Relaxed structures: GaAs0.5Sb0.5/In0.25Al0.75As on In0.315Ga0.685As(001)

Each layer is strained to the substrate's lattice, and an alloy is one quasirandom cell.

Bulk GaAs0.5Sb0.5, strained in its (001) plane (8 As, 16 Ga and 8 Sb atoms), relaxed in r2SCAN+rVV10:
32
Lattice="8.1855 0 0 0 8.1855 0 0 0 11.9088" pbc="T T T"
Ga 8.081 3.986 0.744
Ga 8.178 0.091 0.847
Ga 4.213 4.095 0.852
Ga 4.091 0.007 0.953
As 2.01 0.038 2.289
As 6.169 0.027 2.286
Sb 2.021 4.07 2.276
As 6.183 4.06 2.288
Ga 6.233 6.141 3.628
Ga 6.148 2.037 3.721
Ga 1.936 6.249 3.721
Ga 2.045 1.951 3.816
As 4.126 2.003 5.155
As 8.158 2.017 5.157
Sb 4.114 6.165 5.167
As 8.147 6.176 5.154
Ga 8.18 4.094 6.489
Ga 8.093 0.007 6.596
Ga 4.091 3.972 6.592
Ga 4.199 0.104 6.7
Sb 2.021 0.035 8.147
As 6.181 0.046 8.128
Sb 2.01 4.051 8.137
Sb 6.17 4.064 8.134
Ga 6.143 6.256 9.558
Ga 6.24 1.945 9.676
Ga 2.052 6.133 9.676
Ga 1.929 2.043 9.793
Sb 4.121 2.017 11.217
As 8.14 2.005 11.224
Sb 4.135 6.176 11.215
Sb 8.151 6.164 11.205

Bulk In0.25Al0.75As, strained in its (001) plane (12 Al, 16 As and 4 In atoms), relaxed in r2SCAN+rVV10:
32
Lattice="8.1855 0 0 0 8.1855 0 0 0 11.4864" pbc="T T T"
Al 4.139 4.109 0.693
Al 8.137 4.112 0.691
Al 4.146 8.168 0.694
In 8.131 8.164 0.692
As 2.043 4.093 1.977
As 2.143 0 2.064
As 6.138 4.105 2.176
As 6.038 8.178 2.264
In 2.059 2.069 3.618
Al 6.124 2.064 3.621
In 2.06 6.117 3.617
Al 6.125 6.125 3.613
As 8.088 2.047 5.113
As 4.189 2.055 5.136
As 4.203 6.129 5.114
As 8.077 6.139 5.09
Al 4.134 4.106 6.486
Al 8.137 4.107 6.483
Al 4.137 8.171 6.491
Al 8.141 8.172 6.486
As 2.053 4.189 7.787
As 2.047 8.09 7.812
As 6.14 0 7.943
As 6.125 4.092 7.919
In 2.07 2.06 9.307
Al 6.123 2.061 9.312
Al 2.066 6.124 9.3
Al 6.126 6.125 9.311
As 8.08 2.144 10.744
As 8.179 6.04 10.655
As 4.108 6.138 10.742
As 4.206 2.045 10.831

A superlattice of the two layers (17 Al, 38 As, 24 Ga, 7 In and 10 Sb atoms), relaxed in r2SCAN:
96
Lattice="8.1855 0 0 0 8.1855 0 0 0 35.1078" pbc="T T T"
Ga 8.143 0.027 0.835
Ga 8.075 4.062 0.776
Ga 4.127 0.004 0.879
Ga 4.208 4.093 0.859
As 2.024 0.025 2.226
As 6.155 0.014 2.292
Sb 2.022 4.08 2.282
As 6.171 4.075 2.31
Ga 6.15 2.036 3.717
Ga 6.209 6.144 3.655
Ga 1.952 6.263 3.712
Ga 2.04 1.937 3.781
As 4.118 1.998 5.148
As 8.154 6.18 5.146
As 8.165 2.011 5.15
Sb 4.102 6.168 5.197
Ga 0 4.094 6.49
Ga 8.104 0.006 6.597
Ga 4.086 3.962 6.602
Ga 4.198 0.113 6.714
As 6.189 0.05 8.132
Sb 6.172 4.064 8.143
Sb 2.02 0.037 8.163
Sb 2.007 4.046 8.156
Ga 6.147 6.264 9.571
Ga 6.244 1.941 9.692
Ga 2.052 6.135 9.693
Ga 1.923 2.038 9.818
Sb 4.121 2 11.234
Sb 4.138 6.192 11.231
Sb 8.152 6.168 11.234
As 8.138 1.996 11.253
Ga 8.079 3.981 12.677
Ga 4.223 4.094 12.746
Ga 0.002 0.09 12.808
Ga 4.086 0.007 12.914
As 6.172 0.029 14.247
Sb 2.043 4.067 14.175
As 6.167 4.055 14.204
As 2.01 0.04 14.283
Ga 6.226 6.122 15.564
Ga 6.134 2.055 15.675
Ga 1.949 6.203 15.674
Ga 2.068 2 15.778
As 8.155 2.129 17.08
As 8.141 6.053 17.08
Sb 4.13 6.151 17.125
As 4.139 2.033 17.165
In 8.116 0.004 18.586
Al 4.131 3.998 18.639
Al 8.144 4.082 18.559
Al 4.159 0.094 18.668
As 2.024 4.073 19.899
As 2.123 0.019 19.989
As 6.158 4.068 20.086
As 6.061 0.027 20.213
In 2.062 6.118 21.526
Al 6.126 6.117 21.516
In 2.034 2.068 21.57
Al 6.143 2.072 21.586
As 4.206 6.126 23.028
As 8.076 6.136 23.008
As 4.183 2.06 23.071
As 8.088 2.051 23.087
Al 4.133 4.11 24.422
Al 8.138 4.119 24.431
Al 4.137 8.168 24.421
Al 8.139 8.161 24.43
As 2.055 4.194 25.73
As 2.048 8.087 25.753
As 6.122 4.097 25.863
As 6.136 8.183 25.884
Al 2.064 6.124 27.246
In 2.067 2.061 27.253
Al 6.122 2.061 27.258
Al 6.123 6.126 27.259
As 8.178 6.041 28.604
As 8.077 2.144 28.698
As 4.104 6.137 28.685
As 4.205 2.047 28.781
Al 4.137 4.116 30.131
Al 8.132 4.116 30.135
Al 4.136 8.162 30.124
In 8.137 8.162 30.138
As 2.044 4.102 31.417
As 2.15 8.177 31.518
As 6.13 4.118 31.628
As 6.027 8.164 31.691
Al 6.108 2.049 33.032
In 2.081 2.077 33.058
In 2.062 6.11 33.086
Al 6.119 6.14 33.083
As 8.076 2.031 34.492
As 4.208 2.055 34.584
As 4.199 6.134 34.6
As 8.078 6.151 34.555
